Relaxed structures: R-3m La2GeI2(0001) on F-43m GaAs(111)B

3 cells of La2GeI2(0001) on 4 of GaAs(111)B, with [1-100] along [10-1]; the film is strained by +3.0% and +3.0% in the plane and −2.4% along its normal. The learned potential PET-MAD placed the film on the substrate, for up to three pairs of terminations. DFT then relaxed up to 6 Å on each side of the interface, with the rest of the substrate held and the rest of the film rigid, and the same atoms of each slab alone.

The interface (28 As, 28 Ga, 9 Ge, 18 I and 18 La atoms), relaxed in r2SCAN+rVV10:
101
Lattice="7.9899 0 0 -3.9949 6.9194 0 0 0 67.2" pbc="T T F"
Ga 3.992 2.481 7.491
Ga -2.154 5.673 7.492
Ga 2.153 5.671 7.487
As -0.003 0.291 7.575
As -1.746 3.308 7.574
As 1.741 3.31 7.572
As 0 6.915 7.635
Ga 0.002 0.004 10.056
Ga -1.991 3.454 10.056
Ga 1.993 3.455 10.054
Ga 0.003 6.918 10.131
As 1.993 1.155 10.921
As 6.001 1.155 10.922
As 0.002 4.604 10.921
As 3.996 4.611 10.911
Ga 1.998 1.153 13.358
Ga 5.992 1.153 13.358
Ga 0 4.613 13.358
Ga 3.995 4.613 13.358
As 0 2.307 14.173
As 3.995 2.307 14.173
As -1.998 5.766 14.173
As 1.998 5.766 14.173
Ga 0 2.307 16.62
Ga 3.995 2.307 16.62
Ga -1.998 5.766 16.62
Ga 1.998 5.766 16.62
As 0 0 17.435
As 3.995 0 17.435
As -1.997 3.46 17.435
As 1.997 3.46 17.435
Ga 0 0 19.881
Ga 3.995 0 19.881
Ga -1.997 3.46 19.881
Ga 1.997 3.46 19.881
As 1.998 1.153 20.697
As 5.992 1.153 20.697
As 0 4.613 20.697
As 3.995 4.613 20.697
Ga 1.998 1.153 23.143
Ga 5.992 1.153 23.143
Ga 0 4.613 23.143
Ga 3.995 4.613 23.143
As -0.001 2.301 23.9
As -2.004 5.77 23.891
As 2.001 5.77 23.901
As 3.99 2.309 24.125
Ga -0.007 2.152 26.317
Ga -2.133 5.843 26.308
Ga 2.127 5.85 26.318
Ga 3.969 2.32 26.738
As -1.895 3.522 27.2
As 1.853 3.543 27.215
As -0.004 6.797 27.202
As -3.993 6.918 27.448
Ga -0.038 4.632 28.44
I 3.949 2.297 31.288
I 3.948 6.909 31.346
I -0.047 4.603 31.387
La 2.593 0.031 33.323
La 6.585 2.254 33.324
La 2.664 4.6 33.323
Ge 1.281 2.304 34.956
Ge 5.288 4.599 34.956
Ge 1.278 6.9 34.956
La 3.947 2.294 36.597
La -0.048 4.6 36.597
La 3.947 6.907 36.597
I 6.608 2.293 38.593
I 2.613 4.599 38.593
I -1.382 6.906 38.593
I 1.286 2.296 41.877
I 5.281 4.602 41.877
I 1.286 6.909 41.877
La 3.947 2.295 43.871
La -0.048 4.602 43.871
La 3.947 6.908 43.871
Ge 6.611 2.296 45.508
Ge 2.616 4.603 45.508
Ge -1.379 6.909 45.508
La 1.284 2.294 47.152
La 5.279 4.6 47.152
La 1.284 6.907 47.152
I 3.945 2.293 49.148
I -0.05 4.599 49.148
I 3.945 6.906 49.148
I 6.613 2.296 52.432
I 2.618 4.602 52.432
I -1.377 6.909 52.432
La 1.284 2.295 54.426
La 5.279 4.602 54.426
La 1.284 6.908 54.426
Ge 3.947 2.301 56.077
Ge -0.048 4.607 56.077
Ge 3.947 6.914 56.077
La 6.609 2.294 57.714
La 2.614 4.601 57.714
La -1.38 6.907 57.714
I 1.279 2.299 59.727
I 5.274 4.605 59.727
I 1.279 6.912 59.727

The strained slab of R-3m La2GeI2(0001) alone (9 Ge, 18 I and 18 La atoms), relaxed in r2SCAN+rVV10:
45
Lattice="7.9899 0 0 -3.9949 6.9194 0 0 0 43.2" pbc="T T F"
I 3.947 2.295 7.386
I -0.048 4.601 7.386
I 3.948 6.908 7.385
La 6.615 2.293 9.396
La 2.619 4.598 9.395
La -1.376 6.905 9.396
Ge 1.281 2.293 11.034
Ge 5.276 4.601 11.034
Ge 1.282 6.907 11.034
La 3.949 2.295 12.684
La -0.045 4.602 12.684
La 3.949 6.908 12.684
I 6.61 2.294 14.681
I 2.615 4.601 14.681
I -1.38 6.907 14.681
I 1.288 2.297 17.965
I 5.283 4.604 17.965
I 1.288 6.91 17.965
La 3.949 2.297 19.959
La -0.046 4.603 19.959
La 3.949 6.91 19.959
Ge 6.613 2.298 21.596
Ge 2.618 4.604 21.596
Ge -1.377 6.911 21.596
La 1.286 2.295 23.24
La 5.281 4.602 23.24
La 1.286 6.908 23.24
I 3.947 2.294 25.236
I -0.048 4.601 25.236
I 3.947 6.907 25.236
I 6.615 2.297 28.52
I 2.62 4.604 28.52
I -1.375 6.91 28.52
La 1.286 2.297 30.514
La 5.281 4.603 30.514
La 1.286 6.91 30.514
Ge 3.949 2.302 32.166
Ge -0.046 4.609 32.166
Ge 3.949 6.915 32.166
La 6.612 2.296 33.802
La 2.617 4.602 33.802
La -1.378 6.909 33.802
I 1.281 2.3 35.815
I 5.276 4.607 35.815
I 1.281 6.913 35.815

The interface (28 As, 28 Ga, 9 Ge, 18 I and 18 La atoms), relaxed in r2SCAN+rVV10:
101
Lattice="7.9899 0 0 -3.9949 6.9194 0 0 0 67.2" pbc="T T F"
As -2.003 5.761 6.609
Ga -2.003 3.704 8.167
Ga -3.782 6.794 8.176
Ga -0.223 6.79 8.178
As 5.984 1.148 8.696
Ga 1.994 3.463 9.051
As 1.994 1.129 9.316
As -0.03 4.619 9.316
As 4.017 4.624 9.319
Ga 5.992 1.155 11.413
Ga 1.997 1.166 11.737
Ga 0.011 4.606 11.737
Ga 3.985 4.607 11.741
As 0 2.307 12.472
As 3.995 2.307 12.472
As -1.998 5.766 12.472
As 1.998 5.766 12.472
Ga 0 2.307 14.918
Ga 3.995 2.307 14.918
Ga -1.998 5.766 14.918
Ga 1.998 5.766 14.918
As 0 0 15.733
As 3.995 0 15.733
As -1.997 3.46 15.733
As 1.997 3.46 15.733
Ga 0 0 18.18
Ga 3.995 0 18.18
Ga -1.997 3.46 18.18
Ga 1.997 3.46 18.18
As 1.998 1.153 18.995
As 5.992 1.153 18.995
As 0 4.613 18.995
As 3.995 4.613 18.995
Ga 1.998 1.153 21.442
Ga 5.992 1.153 21.442
Ga 0 4.613 21.442
Ga 3.995 4.613 21.442
As 0 2.307 22.257
As 3.995 2.307 22.257
As -1.998 5.766 22.257
As 1.998 5.766 22.257
Ga -0.009 2.292 24.701
Ga 3.986 2.314 24.728
Ga -2.018 5.781 24.703
Ga 2.008 5.785 24.702
As 7.985 0.006 25.486
As -1.972 3.484 25.535
As 1.953 3.488 25.528
As -0.006 6.889 25.535
Ga 7.982 0.01 27.908
Ga 3.982 0.534 27.921
Ga 2.439 3.211 27.91
Ga 5.528 3.21 27.922
As 1.913 1.136 28.992
As 6.055 1.12 28.992
As 3.973 4.703 28.992
I -0.017 4.652 32.092
I -0.012 0.036 32.204
I 3.977 2.344 32.206
La 2.656 0.03 34.147
La -1.348 2.354 34.144
La 2.636 4.645 34.145
Ge 5.311 0.036 35.787
Ge 1.313 2.344 35.788
Ge -2.679 4.651 35.788
La -0.017 0.036 37.424
La 3.978 2.343 37.424
La -0.017 4.649 37.424
I 2.644 0.035 39.42
I -1.351 2.342 39.42
I 2.644 4.648 39.42
I 5.312 0.039 42.705
I 1.317 2.345 42.705
I -2.678 4.652 42.705
La -0.017 0.038 44.699
La 3.978 2.344 44.699
La -0.017 4.651 44.699
Ge 2.647 0.039 46.336
Ge -1.348 2.345 46.336
Ge 2.647 4.652 46.336
La 5.31 0.036 47.98
La 1.315 2.343 47.98
La -2.68 4.649 47.98
I -0.02 0.035 49.976
I 3.975 2.342 49.976
I -0.02 4.648 49.976
I 2.649 0.039 53.26
I -1.346 2.345 53.26
I 2.649 4.652 53.26
La 5.31 0.038 55.254
La 1.315 2.344 55.254
La -2.68 4.651 55.254
Ge -0.017 0.043 56.905
Ge 3.978 2.35 56.905
Ge -0.017 4.657 56.905
La 2.645 0.037 58.542
La -1.35 2.343 58.542
La 2.645 4.65 58.542
I 5.305 0.041 60.555
I 1.31 2.348 60.555
I -2.685 4.654 60.555
